Relaxed structures: Pm-3m Sc3InN(110) on P21/c As2Se3(010)

2 cells of Sc3InN(110) on 1 of As2Se3(010), with [001] along [100]; the film is strained by −3.0% and −4.0% in the plane and +2.1% along its normal. The learned potential PET-MAD placed the film on the substrate, for up to three pairs of terminations. DFT then relaxed up to 6 Å on each side of the interface, with the rest of the substrate held and the rest of the film rigid, and the same atoms of each slab alone.

The interface (20 As, 8 In, 8 N, 24 Sc and 30 Se atoms), relaxed in r2SCAN+rVV10:
90
Lattice="4.3063 0 0 -0.1093 12.1222 0 0 0 50.4" pbc="T T F"
Se 2.314 10.37 6.554
Se 2.379 4.961 6.709
As 3.853 12.05 7.403
As 3.94 3.297 7.545
Se 0.331 7.639 7.602
Se 2.532 1.573 8.542
As 1.745 9.346 8.637
As 1.745 6.024 8.756
Se 0.171 11.004 9.461
Se 0.216 4.325 9.638
Se 4.123 7.921 11.538
Se 4.177 1.185 11.823
As 2.615 6.195 12.385
As 2.608 2.859 12.604
Se 1.805 10.65 12.65
Se 4.013 4.589 13.61
As 0.4 8.92 13.657
As 0.517 0.134 13.875
Se 1.97 7.246 14.438
Se 2.025 1.86 14.723
Se 2.172 10.262 16.529
Se 2.227 4.877 16.814
As 3.68 11.988 17.376
As 3.797 3.203 17.595
Se 0.184 7.533 17.641
Se 2.391 1.472 18.602
As 1.589 9.264 18.648
As 1.582 5.927 18.866
Se 0.02 10.938 19.429
Se 0.074 4.201 19.714
Se 4.123 7.921 21.52
Se 4.177 1.185 21.805
As 2.615 6.195 22.367
As 2.608 2.859 22.586
Se 1.805 10.65 22.632
Se 4.013 4.589 23.592
As 0.4 8.92 23.639
As 0.517 0.134 23.857
Se 1.97 7.246 24.42
Se 2.025 1.86 24.705
Se 0.512 9.814 26.694
Se 0.679 5.101 27.235
As 2.185 3.499 27.38
As 2.136 11.133 27.558
Se 0.771 1.263 27.904
Se 2.822 7.628 29.245
As 2.332 9.936 29.91
Se 2.993 3.626 29.976
Sc 0.811 2.025 30.345
Se 2.935 0.435 30.861
As 1.474 6.502 30.92
Sc 0.183 8.779 31.169
Sc 2.585 4.551 32.407
Sc 2.432 10.627 32.615
N 0.29 10.476 33.018
N 0.366 4.527 33.087
In 2.482 7.595 33.135
In 2.514 1.547 33.164
Sc 0.393 3.034 34.457
Sc 0.355 6.008 34.456
Sc 0.291 9.058 34.529
Sc 0.267 12.029 34.471
N 0.394 1.434 36.148
Sc 2.546 1.441 36.087
Sc 2.465 7.492 36.136
In 2.514 4.475 36.178
N 0.309 7.513 36.171
In 2.443 10.531 36.167
Sc 0.366 2.951 37.739
Sc 0.339 5.981 37.739
Sc 0.312 9.012 37.739
Sc 0.284 12.043 37.739
In 2.532 1.468 39.326
N 0.347 4.473 39.327
Sc 2.501 4.466 39.324
In 2.478 7.53 39.326
N 0.293 10.534 39.327
Sc 2.447 10.527 39.324
Sc 0.392 0.006 40.845
Sc 0.337 6.067 40.845
Sc 0.36 3.023 41.052
Sc 0.306 9.084 41.052
In 2.497 4.569 42.392
In 2.442 10.63 42.392
N 0.375 1.334 42.553
N 0.32 7.395 42.553
Sc 2.53 1.601 42.753
Sc 2.476 7.663 42.753
Sc 0.333 5.775 43.852
Sc 0.278 11.836 43.852

The strained slab of Pm-3m Sc3InN(110) alone (8 In, 8 N and 24 Sc atoms), relaxed in r2SCAN+rVV10:
40
Lattice="4.3063 0 0 -0.1093 12.1222 0 0 0 25.6" pbc="T T F"
Sc 0.372 0.021 6.613
Sc 0.282 8.911 6.612
Sc 2.48 4.465 7.798
N 0.273 10.526 8.003
In 2.514 1.416 8.069
In 2.447 7.514 8.067
Sc 2.426 10.526 8.087
N 0.327 4.464 8.19
Sc 0.346 2.929 9.543
Sc 0.309 6.003 9.542
Sc 0.284 9.025 9.694
Sc 0.261 12.027 9.695
Sc 2.51 1.457 11.245
In 2.48 4.466 11.238
Sc 2.452 7.473 11.246
N 0.356 1.433 11.259
N 0.299 7.498 11.258
In 2.426 10.526 11.267
Sc 0.342 2.946 12.853
Sc 0.314 5.977 12.853
Sc 0.287 9.007 12.853
Sc 0.26 12.038 12.853
In 2.508 1.464 14.44
N 0.323 4.469 14.441
Sc 2.477 4.461 14.438
In 2.453 7.525 14.44
N 0.268 10.53 14.441
Sc 2.422 10.522 14.438
Sc 0.367 0.001 15.959
Sc 0.312 6.062 15.959
Sc 0.336 3.019 16.166
Sc 0.281 9.08 16.166
In 2.472 4.565 17.506
In 2.418 10.626 17.506
N 0.351 1.329 17.666
N 0.296 7.39 17.666
Sc 2.506 1.597 17.867
Sc 2.451 7.658 17.867
Sc 0.309 5.77 18.966
Sc 0.254 11.831 18.966
